Relaxed point defects in V7Ir (I4/mmm)

Each is one defect in a periodic cell, named by the atoms that it adds and removes. Nearby atoms may have rearranged, and its site needn't be the most stable one. Unless it was free, the lattice is the bulk crystal's, which may come from another functional.

One V vacancy (Ir9V62), relaxed in r2SCAN:
71
Lattice="-6.3128 -6.3128 -5.9596 -6.3128 6.3128 -5.9596 6.3128 6.3128 -5.9596" pbc="T T T"
V -4.215 4.215 -14.867
V -8.417 2.095 -13.43
V -4.209 2.095 -13.43
V -6.313 4.204 -13.439
V -2.095 4.209 -13.43
V -4.204 6.313 -13.439
V -2.095 8.417 -13.43
Ir -6.313 2.103 -11.919
Ir -2.115 2.115 -11.919
V -4.206 4.206 -11.919
Ir -2.103 6.313 -11.919
V -10.589 0 -10.463
V -2.036 0 -10.463
V 0 2.036 -10.463
V 0 10.589 -10.463
V -6.313 0 -10.41
V -8.417 2.095 -10.408
V -4.209 2.095 -10.408
V -6.313 4.204 -10.4
V -2.095 4.209 -10.408
V -4.204 6.313 -10.4
V 0 6.313 -10.41
V -2.095 8.417 -10.408
V -8.413 0 -8.988
V -4.213 0 -8.988
V 0 0 -8.953
V -4.215 4.215 -8.972
V 0 4.213 -8.988
V 0 8.413 -8.988
V -6.313 -2.1 -8.891
V -2.098 -2.098 -8.907
V -6.313 2.1 -8.891
V -2.098 2.098 -8.907
V 2.098 2.098 -8.907
V -2.1 6.313 -8.891
V 2.1 6.313 -8.891
V -4.218 -2.104 -7.471
V -6.313 0 -7.469
V -2.109 0 -7.479
V -4.218 2.104 -7.471
V 0 2.109 -7.479
V -2.104 4.218 -7.471
V 2.104 4.218 -7.471
V 0 6.313 -7.469
V -6.313 -4.276 -7.416
V -6.313 4.276 -7.416
V -4.276 6.313 -7.416
V 4.276 6.313 -7.416
Ir -4.198 -4.198 -5.96
V -6.313 -2.126 -5.96
V -2.107 -2.107 -5.96
Ir -4.21 0 -5.96
Ir 0 0 -5.96
V -6.313 2.126 -5.96
V -2.107 2.107 -5.96
V 2.107 2.107 -5.96
Ir -4.198 4.198 -5.96
Ir 0 4.21 -5.96
Ir 4.198 4.198 -5.96
V -2.126 6.313 -5.96
V 2.126 6.313 -5.96
V -4.218 -2.104 -4.449
V -2.109 0 -4.44
V -4.218 2.104 -4.449
V 0 2.109 -4.44
V -2.104 4.218 -4.449
V 2.104 4.218 -4.449
V -2.098 -2.098 -3.012
V 0 0 -2.967
V -2.098 2.098 -3.012
V 2.098 2.098 -3.012

One Ir vacancy (Ir8V63), relaxed in r2SCAN:
71
Lattice="-6.3128 -6.3128 -5.9596 -6.3128 6.3128 -5.9596 6.3128 6.3128 -5.9596" pbc="T T T"
V -4.218 4.218 -14.841
V -8.405 2.114 -13.432
V -4.22 2.114 -13.432
V -2.114 4.22 -13.432
V -6.313 4.308 -13.364
V -4.308 6.313 -13.364
V -2.114 8.405 -13.432
Ir -6.313 2.114 -11.919
Ir -2.106 2.106 -11.919
V -4.188 4.188 -11.919
Ir -2.114 6.313 -11.919
V -6.313 4.308 -10.474
V -4.308 6.313 -10.474
V -10.504 0 -10.413
V -6.313 0 -10.42
V -2.122 0 -10.413
V -8.405 2.114 -10.406
V -4.22 2.114 -10.406
V 0 2.122 -10.413
V -2.114 4.22 -10.406
V 0 6.313 -10.42
V -2.114 8.405 -10.406
V 0 10.504 -10.413
V 0 0 -9.058
V -8.419 0 -8.99
V -4.207 0 -8.99
V -4.218 4.218 -8.997
V 0 4.207 -8.99
V 0 8.419 -8.99
V -6.313 -2.106 -8.889
V -2.094 -2.094 -8.882
V -6.313 2.106 -8.889
V -2.094 2.094 -8.882
V 2.094 2.094 -8.882
V -2.106 6.313 -8.889
V 2.106 6.313 -8.889
V -6.313 -4.191 -7.466
V -4.199 -2.093 -7.473
V -6.313 0 -7.459
V -4.199 2.093 -7.473
V -6.313 4.191 -7.466
V -2.093 4.199 -7.473
V 2.093 4.199 -7.473
V -4.191 6.313 -7.466
V 0 6.313 -7.459
V 4.191 6.313 -7.466
V -2.005 0 -7.405
V 0 2.005 -7.405
Ir -4.207 -4.207 -5.96
V -6.313 -2.105 -5.96
V -2.125 -2.125 -5.96
Ir -4.198 0 -5.96
V -6.313 2.105 -5.96
V -2.125 2.125 -5.96
V 2.125 2.125 -5.96
Ir -4.207 4.207 -5.96
Ir 0 4.198 -5.96
Ir 4.207 4.207 -5.96
V -2.105 6.313 -5.96
V 2.105 6.313 -5.96
V -2.005 0 -4.515
V 0 2.005 -4.515
V -4.199 -2.093 -4.447
V -4.199 2.093 -4.447
V -2.093 4.199 -4.447
V 2.093 4.199 -4.447
V -2.094 -2.094 -3.038
V -2.094 2.094 -3.038
V 2.094 2.094 -3.038
V 0 0 -2.861
V 0 0 0
